Relaxed structures: amorphous Si72Ca17Y11 oxynitride with 39% N

A learned potential made each cell by melting and quenching, and DFT then relaxed it at 0 K.

A cell of the glass, with its volume free (Ca7N24O37Si30Y4), relaxed in r2SCAN+rVV10:
102
Lattice="10.9004 0 0 0 10.9004 0 0 0 10.9004" pbc="T T T"
Y 7.553 1.741 0.131
O 6.662 5.572 0.238
O 4.347 6.944 0.19
O 3.576 0.018 0.359
Si 5.951 7.051 0.472
O 9.465 2.768 0.648
Si 0.251 7.581 0.704
O 2.374 5.261 0.791
Si 0.802 4.75 0.978
O 10.653 6.014 1.04
Si 3.053 6.703 1.129
N 1.792 7.823 1.349
O 4.208 2.807 1.427
O 10.121 0.168 1.62
O 6.883 3.148 1.618
O 10.05 8.432 1.603
N 6.209 7.386 2.132
Ca 8.107 5.077 2.239
O 0.79 3.835 2.278
Ca 3.806 0.741 2.356
Si 5.45 3.304 2.36
Si 9.465 9.747 2.457
N 7.8 9.807 2.512
N 3.507 6.854 2.796
Si 6.443 8.973 2.776
Ca 10.252 2.11 3.019
Si 2.108 7.918 3.041
N 5.399 4.832 3.143
Si 5.124 6.468 3.184
N 5.148 9.703 3.51
O 5.459 2.268 3.638
N 2.273 9.541 3.585
O 8.989 3.706 3.778
Ca 2.024 4.933 3.885
O 1.138 7.065 3.966
N 10.142 9.958 4.114
O 9.059 6.226 4.179
N 1.139 1.142 4.423
Si 3.758 9.711 4.488
Si 0.934 10.361 4.496
O 5.47 7.173 4.593
O 3.746 0.464 4.726
O 8.374 1.103 4.668
Ca 6.234 0.581 4.783
O 3.021 3.096 4.769
Si 9.459 4.817 4.812
Si 2.569 1.61 5.149
O 0.248 4.725 5.224
Y 5.03 3.873 5.268
Ca 10.4 7.739 5.258
Si 8.994 10.746 5.439
O 7.869 9.479 5.662
N 3.708 8.772 5.98
Si 4.752 7.36 6.056
N 1.097 9.842 6.088
N 3.994 5.895 6.397
N 9.165 4.431 6.501
O 6.614 4.629 6.487
O 5.56 1.936 6.663
O 2.849 1.346 6.783
Si 10.879 4.218 6.82
Si 2.2 8.914 6.905
N 8.965 7.368 7.015
N 6.191 7.488 7.016
Si 7.659 8.402 6.957
N 9.292 0.473 7.054
O 0.747 2.889 7.131
O 1.568 7.442 7.296
Y 7.886 2.801 7.442
O 3.777 3.582 7.545
Si 6.446 5.87 7.542
Y 0.714 0.812 7.62
Si 4.183 1.989 7.593
Si 9.16 5.858 7.669
Si 3.843 5.176 7.919
N 10.825 5.467 8
N 7.57 9.515 8.3
O 10.462 9.585 8.433
O 2.104 9.601 8.474
Si 9.014 10.43 8.503
N 7.794 5.548 8.643
Si 1.171 6.435 8.558
N 5.298 5.419 8.78
O 2.525 5.556 8.813
O 9.442 2.945 8.91
N 4.136 1.426 9.118
O 4.802 9.541 9.073
Si 0.8 9.08 9.354
Si 6.39 9.458 9.509
O 6.781 3.194 9.578
Si 6.63 4.802 9.668
N 0.654 7.466 9.848
Si 4.473 0.042 9.948
N 9 0.165 10.063
N 0.552 1.434 10.135
Si 10.399 2.793 10.195
O 0.609 4.004 10.447
O 6.181 10.88 10.41
O 6.645 8.171 10.465
Ca 2.745 2.539 10.613
O 0.593 9.807 10.779
Si 10.497 0.227 10.87

A cell of the glass, with its volume free (Ca7N23O36Si28Y5), relaxed in r2SCAN+rVV10:
99
Lattice="10.7321 0 0 0 10.7321 0 0 0 10.7321" pbc="T T T"
Si 9.695 1.829 0.058
N 8.08 2.165 0.056
N 0.967 8.441 0.114
N 6.51 4.264 0.29
Si 5.793 5.8 0.309
N 6.882 7.288 0.37
O 10.508 3.254 0.487
Si 10.282 7.617 0.546
Si 0.776 4.561 0.687
Si 4.873 10.629 0.693
Si 2.577 8.423 0.826
O 5.009 1.45 1.135
O 10.149 0.77 1.189
N 9.159 8.805 1.233
N 10.589 6.046 1.293
N 3.346 9.982 1.258
O 6.203 9.8 1.378
N 4.522 5.302 1.474
Si 7.394 8.546 1.519
O 1.916 4.503 1.905
Y 6.911 2.392 1.961
Si 9.971 10.143 2.01
N 2.6 7.357 2.105
Si 3 5.75 2.259
Si 2.345 0.03 2.538
O 2.255 1.589 2.479
O 0.829 9.909 2.483
Si 10.245 6.104 3.004
Si 5.154 4.966 3.116
O 7.335 8.342 3.112
O 8.969 10.494 3.249
O 8.925 2.373 3.3
O 9.096 4.994 3.294
O 6.106 6.239 3.276
N 5.84 3.535 3.492
O 10.032 7.609 3.549
Ca 5.242 10.275 3.727
N 3.597 5.226 3.812
O 2.906 10.106 3.939
O 0.808 5.769 4.015
Y 1.44 8.246 3.977
Ca 2.154 3.041 4.149
Si 8.437 1.001 4.151
N 6.784 1.213 4.296
Si 9.148 3.712 4.312
Si 6.593 7.418 4.261
N 5.504 8.476 4.934
Si 6.386 2.831 4.967
N 10.613 3.532 5.129
O 2.958 7.453 5.294
Si 3.332 5.759 5.425
O 7.511 6.713 5.384
O 9.33 0.893 5.515
N 7.907 3.58 5.466
O 0.463 9.557 5.471
Si 0.569 5.027 5.566
Ca 9.309 7.839 5.825
O 3.024 1.921 5.866
Si 4.461 7.825 6.031
N 2.113 4.951 6.184
N 5.44 3.238 6.316
O 10.213 5.917 6.391
N 4.692 6.156 6.421
Si 10.282 10.526 6.353
Ca 2.733 10.493 6.49
Y 6.743 5.183 6.868
Si 4.056 2.525 6.963
O 0.455 0.975 7.109
Y 9.428 2.69 7.055
O 4.122 8.79 7.267
N 9.28 9.655 7.344
O 4.612 0.99 7.572
O 0.357 3.589 8.034
O 7.257 0.594 8.212
N 3.35 3.32 8.347
Ca 3.137 5.801 8.314
O 1.379 7.228 8.339
O 7.297 6.924 8.352
O 7.998 3.889 8.516
Ca 10.554 5.705 8.543
N 1.666 9.987 8.573
Si 8.581 10.408 8.645
Si 5.752 0.942 8.697
Si 0.722 0.574 8.754
Si 1.724 3.307 8.873
Ca 5.252 8.242 9.02
Si 1.69 8.498 9.244
N 9.811 0.795 9.317
O 5.854 2.441 9.351
O 1.495 1.796 9.521
O 7.818 9.238 9.561
O 4.953 5.936 9.653
Si 7.896 7.588 9.661
O 5.194 10.55 9.801
Si 7.275 3.292 9.86
O 9.454 7.156 9.899
N 1.773 4.589 10.039
O 3.225 8.146 10.035
Y 4.16 3.455 10.588

A cell of the glass, with its volume free (Ca7N24O37Si30Y4), relaxed in r2SCAN+rVV10:
102
Lattice="11.0136 0 0 0 11.0136 0 0 0 11.0136" pbc="T T T"
Y 6.862 0.716 0.059
O 9.712 3.536 0.102
N 10.349 8.657 0.222
O 10.799 0.229 0.286
Si 0.689 7.494 0.33
Ca 1.797 1.124 0.627
Si 9.85 4.915 1.034
O 4.104 3.013 1.09
O 8.388 10.35 1.077
Si 7.144 3.887 1.225
Ca 6.72 8.766 1.218
Si 10.012 10.103 1.185
O 5.377 10.665 1.302
Si 1.61 5.126 1.455
N 8.244 5.152 1.59
N 3.264 8.904 1.574
N 1.458 6.854 1.742
O 7.448 2.324 1.871
N 5.852 4.703 1.942
N 0.107 4.562 2.171
Si 4.087 10.237 2.233
O 3.002 0.428 2.429
O 2.93 4.682 2.392
Si 4.591 3.741 2.568
Si 2.5 7.873 2.655
O 10.47 10.125 2.734
Si 6.96 5.82 2.756
N 6.404 7.418 2.911
O 5.392 2.44 3.344
Si 6.903 1.88 3.354
O 6.859 0.277 3.621
N 3.631 6.955 3.586
N 4.757 9.594 3.797
Ca 1.394 0.047 3.88
Si 0.1 4.705 3.898
Si 3.031 5.397 3.932
Si 5.101 7.819 3.935
O 1.631 8.588 3.938
O 4.323 4.409 4.182
N 7.363 5.284 4.256
O 8.08 2.315 4.393
O 10.003 5.755 4.42
Ca 8.827 9.772 4.376
O 10.627 3.195 4.542
N 1.572 5.053 4.605
Si 5.806 10.586 4.729
Si 8.572 5.94 5.145
O 10.154 0.676 5.188
Si 9.493 2.208 5.163
N 2.467 1.534 5.646
N 5.471 7.433 5.639
Si 1.503 8.406 5.588
O 5.203 0.816 5.664
N 8.52 7.561 5.796
N 6.844 9.78 5.759
Ca 5.915 4.72 5.864
O 0.145 7.684 6.097
N 1.319 10.062 6.056
O 2.738 7.546 6.195
Si 6.949 8.174 6.226
Ca 1.41 3.502 6.338
Si 3.995 1.736 6.405
O 8.334 5.052 6.532
Si 10.787 10.788 6.548
O 9.195 2.58 6.702
Si 1.99 0.462 6.919
Si 4.221 7.43 6.887
N 4.537 3.203 7.023
Si 9.81 8.055 6.999
N 9.614 9.753 7.041
Si 9.284 4.075 7.379
O 10.787 4.533 7.474
O 4.521 5.894 7.478
N 3.505 0.59 7.728
N 0.479 0.768 7.74
Ca 5.745 10.512 7.754
O 6.897 8.001 7.873
O 2.374 4.574 8.011
O 4.268 8.626 7.953
Si 3.967 4.415 8.056
N 9.925 7.393 8.538
O 8.552 4.016 8.798
Y 0.862 5.688 9.07
Y 9.895 10.741 9.281
Si 3.708 0.88 9.388
Si 7.021 8.464 9.415
O 7.586 10.008 9.398
O 5.311 0.854 9.579
O 4.424 4.342 9.648
O 8.652 1.479 9.744
O 2.972 2.236 9.949
N 1.674 7.529 10.009
Si 8.596 3.047 10.051
Si 9.566 7.441 10.163
Y 3.478 8.685 10.202
O 2.897 10.775 10.222
O 5.664 8.452 10.259
O 7.951 7.537 10.411
O 7.096 3.274 10.72
Si 3.393 3.649 10.719
N 1.948 4.476 10.972
N 10.428 6.158 10.989

A cell of the glass, with its volume free (Ca6N23O37Si29Y5), relaxed in r2SCAN+rVV10:
100
Lattice="10.8555 0 0 0 10.8555 0 0 0 10.8555" pbc="T T T"
N 7.843 9.778 0.037
Si 7.554 0.732 0.077
O 2.026 10.722 0.179
O 3.123 4.592 0.298
O 5.3 9.071 0.328
O 1.663 2.597 0.403
Si 10.63 6.665 0.444
Si 2.808 6.203 0.521
O 6.049 1.068 0.572
O 8.678 1.502 0.941
Y 9.984 3.218 0.903
O 2.768 8.066 0.862
O 10.344 9.932 0.889
O 6.224 4.885 1.061
Si 0.932 10.631 1.294
Y 5.109 2.902 1.761
O 0.449 1.233 1.933
O 10.759 7.22 1.946
Si 1.795 2.212 2.033
O 2.524 5.976 2.137
O 8.909 4.677 2.295
N 3.275 1.425 2.416
Si 7.303 5.007 2.511
O 1.2 9.879 2.697
N 1.127 3.562 2.817
N 6.7 3.568 3.047
Y 1.835 7.854 2.994
Si 2.294 4.712 3.207
Y 9.807 9.573 3.321
O 3.791 4.186 3.391
N 6.857 6.322 3.469
N 5.813 1.217 3.748
Si 4.166 0.87 3.774
Ca 10.192 4.627 4.219
O 4.111 10.064 4.16
Si 6.74 2.567 4.332
O 1.548 5.669 4.39
O 8.138 8.577 4.384
O 0.247 8.385 4.523
O 9.87 0.475 4.701
Si 7.772 6.985 4.698
Ca 4.998 5.507 4.769
N 3.339 7.518 4.868
Ca 6.507 10.155 5.037
O 3.547 1.55 5.209
N 8.179 2.539 5.259
O 8.877 5.975 5.316
Si 3.587 9.08 5.395
O 5.678 3.354 5.459
Ca 1.152 0.933 5.632
Si 2.309 6.427 5.781
Si 9.037 1.265 5.898
O 2.143 9.718 5.869
Si 0.804 8.657 6.021
Si 4.747 2.206 6.174
O 6.758 7.103 6.169
O 5.798 0.993 6.496
N 3.159 5.215 6.51
O 1.361 2.973 6.568
O 4.729 9.307 6.577
O 10.691 9.789 6.655
N 1.207 7.248 6.754
N 8.086 0.069 6.85
Ca 8.05 4.318 6.927
N 10.088 1.688 7.266
Si 2.628 3.851 7.265
O 8.757 8.337 7.419
N 4.02 2.902 7.509
Si 9.316 9.836 7.511
O 10.18 4.375 7.558
Si 7.38 7.51 7.633
Si 6.806 0.976 7.927
Si 0.213 3.078 7.941
O 6.459 2.663 8.142
Si 4.967 9.395 8.215
O 8.05 6.198 8.428
Ca 0.425 6.06 8.502
N 6.336 8.418 8.641
O 5.58 0.043 8.682
Si 5.089 3.242 8.841
N 1.735 3.81 8.793
Si 9.548 1.189 8.868
N 9.919 10.346 9.051
N 3.64 9.204 9.2
N 7.906 1.178 9.3
O 5.666 4.728 9.327
O 10.451 2.404 9.526
Si 8.582 6.447 10.025
N 4.145 2.564 10.093
Si 2.626 3.378 10.209
N 9.74 7.765 10.21
Si 6.696 8.603 10.414
Si 9.486 9.441 10.435
Y 4.079 0.35 10.579
N 9.69 5.329 10.646
Si 5.769 5.782 10.608
N 4.305 6.64 10.589
Si 3.926 8.29 10.57
O 1.293 6.337 10.658
N 7.079 6.943 10.706

A cell of the glass, with its volume free (Ca7N23O36Si28Y5), relaxed in r2SCAN+rVV10:
99
Lattice="10.9241 0 0 0 10.9241 0 0 0 10.9241" pbc="T T T"
Si 8.468 3.969 0.04
Si 3.376 3.443 0.133
N 1.952 2.489 0.203
N 10.145 3.578 0.607
O 8.446 0.683 0.775
Si 7.08 6.586 0.786
Si 3.9 5.566 0.948
N 7.601 4.981 1.046
O 1.261 10.884 1.092
N 5.39 6.44 1.237
O 4.642 9.147 1.315
O 4.25 3.961 1.537
O 7.626 7.852 1.629
N 3.011 6.782 1.758
Ca 6.691 10.199 1.756
Y 10.216 0.659 1.89
Si 4.46 7.698 1.965
Si 10.692 3.894 2.249
Ca 3.202 10.616 2.244
O 1.043 4.908 2.367
O 0.429 7.538 2.431
O 4.857 0.944 2.736
Si 1.566 6.482 2.66
Y 6.146 4.477 2.921
O 9.401 4.609 2.947
O 10.866 2.443 2.991
Ca 9.334 7.729 3.049
O 9.194 10.272 3.292
O 4.737 7.716 3.593
O 6.455 2.687 3.961
Si 5.708 1.25 4.066
O 2.235 6.542 4.192
O 3.006 9.587 4.183
N 6.653 10.767 4.29
O 4.553 5.186 4.369
Si 8.983 4.835 4.483
Si 3.82 6.658 4.51
O 7.552 5.578 4.603
Si 8.17 10.127 4.584
O 8.002 8.496 4.793
O 10.149 5.987 4.915
O 1.949 0.969 5.017
O 9.004 3.484 5.335
O 0.51 9.613 5.319
Si 2.022 10.172 5.261
Ca 10.79 2.122 5.443
Ca 5.102 9.259 5.457
N 4.683 1.468 5.602
O 4.217 7.137 6.006
N 1.002 4.042 6.135
N 8.998 10.648 6.057
Si 3.089 1.191 6.223
Si 0.142 5.478 6.241
Y 8.26 7.196 6.505
Y 4.901 5.054 6.567
Si 10.39 9.819 6.596
N 2.871 10.416 6.771
O 7.149 1.217 6.871
Si 5.633 1.718 7.012
O 1.036 6.665 6.974
N 9.689 5.384 7.291
Y 8.268 3.54 7.412
N 9.931 8.405 7.356
O 6.773 9.508 7.408
Si 7.851 10.73 7.383
N 2.681 2.206 7.571
Si 1.85 3.78 7.563
O 6.707 6.037 7.602
O 9.898 2.235 7.652
N 5.874 3.235 7.708
O 3.129 4.787 7.686
N 0.31 10.873 7.691
O 4.868 0.761 8.143
Si 0.343 7.718 8.11
Si 1.849 10.188 8.204
Si 10.171 0.948 8.59
N 1.626 8.631 8.673
Si 10.328 5.219 8.843
N 8.596 0.262 8.896
Si 3.601 1.521 8.908
N 0.701 4.045 8.997
Ca 2.708 6.552 9.002
O 4.83 7.284 8.986
Si 6.123 6.351 9.11
Ca 5.207 9.513 9.274
Si 5.883 3.28 9.448
O 10.89 6.662 9.359
N 2.631 0.22 9.517
O 8.937 4.668 9.533
O 5.805 4.875 9.733
N 0.022 1.386 10.049
N 4.414 2.532 10.02
O 7.194 7.047 10.106
N 7.406 2.674 10.156
Si 7.682 0.892 10.278
Si 0.459 3.063 10.389
O 6.35 0.009 10.451
N 3.047 5.002 10.58
Si 1.53 0.843 10.696

A cell of the glass, with its volume free (Ca7N24O37Si30Y4), relaxed in r2SCAN+rVV10:
102
Lattice="10.8618 0 0 0 10.8618 0 0 0 10.8618" pbc="T T T"
Ca 3.284 0.834 0.015
Si 1.789 6.078 0.025
Y 7.216 0.519 0.163
N 4.874 7.575 0.265
O 5.242 10.419 0.335
N 2.641 4.764 0.693
Si 7.061 4.955 0.927
N 5.35 4.827 0.974
Si 4.681 9.119 1.097
N 8.236 9.009 1.192
N 1.415 7.092 1.348
O 0.021 1.065 1.426
Si 10.793 7.914 1.375
Si 5.17 6.434 1.561
N 3.078 9.326 1.666
O 7.571 3.692 1.861
Y 9.696 2.849 1.965
N 6.905 6.391 1.982
O 5.325 2.057 2.195
N 9.694 6.875 2.209
Si 8.061 7.655 2.225
O 0.053 9.303 2.179
N 7.914 1.237 2.291
O 2.848 1.482 2.305
Si 2.65 7.817 2.32
Si 2.685 5.054 2.405
O 5.494 8.759 2.491
N 3.726 6.486 2.564
Si 6.833 2.438 2.661
Y 1.614 10.702 2.88
Si 3.967 2.318 3.087
O 3.559 3.894 3.105
Y 9.091 10.384 3.06
N 1.09 4.997 3.301
Si 10.42 5.955 3.457
N 7.786 8.416 3.746
O 9.237 4.797 3.785
O 1.973 8.077 3.804
Si 6.111 8.718 3.996
O 9.961 2.312 4.127
O 6.555 3.196 4.089
O 5.809 10.245 4.655
N 4.282 1.996 4.776
Ca 6.752 5.618 4.834
N 2.365 0.162 5.048
Si 9.548 3.587 4.976
Si 1.372 4.495 5.005
N 10.673 6.898 4.961
O 5.501 7.631 5.003
N 10.599 10.201 5.007
O 2.004 3.052 5.218
Si 1.493 7.369 5.209
O 8.283 10.847 5.247
Si 5.628 2.796 5.418
O 2.22 5.861 5.536
Si 2.817 1.665 5.647
Ca 8.891 8.404 5.699
Si 6.745 0.055 5.797
Si 1.24 10.064 5.833
O 8.242 3.613 5.942
N 10.738 4.416 5.858
O 5.416 4.22 6.131
Si 9.738 0.162 6.269
Si 10.1 5.94 6.348
N 6.528 1.646 6.354
N 1.749 8.524 6.384
O 8.512 6.283 6.472
Ca 4.3 8.947 6.79
O 9.341 1.594 6.944
O 6.695 9.731 6.971
Si 7.927 2.424 7.062
O 0.649 0.052 7.196
O 2.713 1.676 7.294
Ca 3.74 5.142 7.341
O 9.22 9.907 7.4
O 0.002 6.404 7.726
N 4.907 7.298 8.127
O 1.814 4.501 8.197
Si 1.813 0.667 8.291
Si 7.773 9.895 8.267
O 7.646 3.123 8.474
O 9.929 4.15 8.6
Ca 7.18 6.479 8.616
O 2.773 10.237 8.58
Si 0.42 5.026 8.664
Ca 1.133 8.55 8.696
O 7.355 0.436 8.885
N 7.997 8.58 9.26
Si 8.742 3.644 9.63
O 4.356 5.255 9.552
Si 4.276 6.957 9.599
N 1.065 1.09 9.719
O 2.57 7.048 9.77
O 0.413 5.619 10.194
O 4.268 2.681 10.396
N 7.961 4.953 10.392
O 9.495 10.612 10.428
Si 8.985 9.016 10.541
Si 10.515 1.102 10.616
N 9.332 2.373 10.604
O 10.428 8.192 10.636
Si 4.147 4.193 10.803
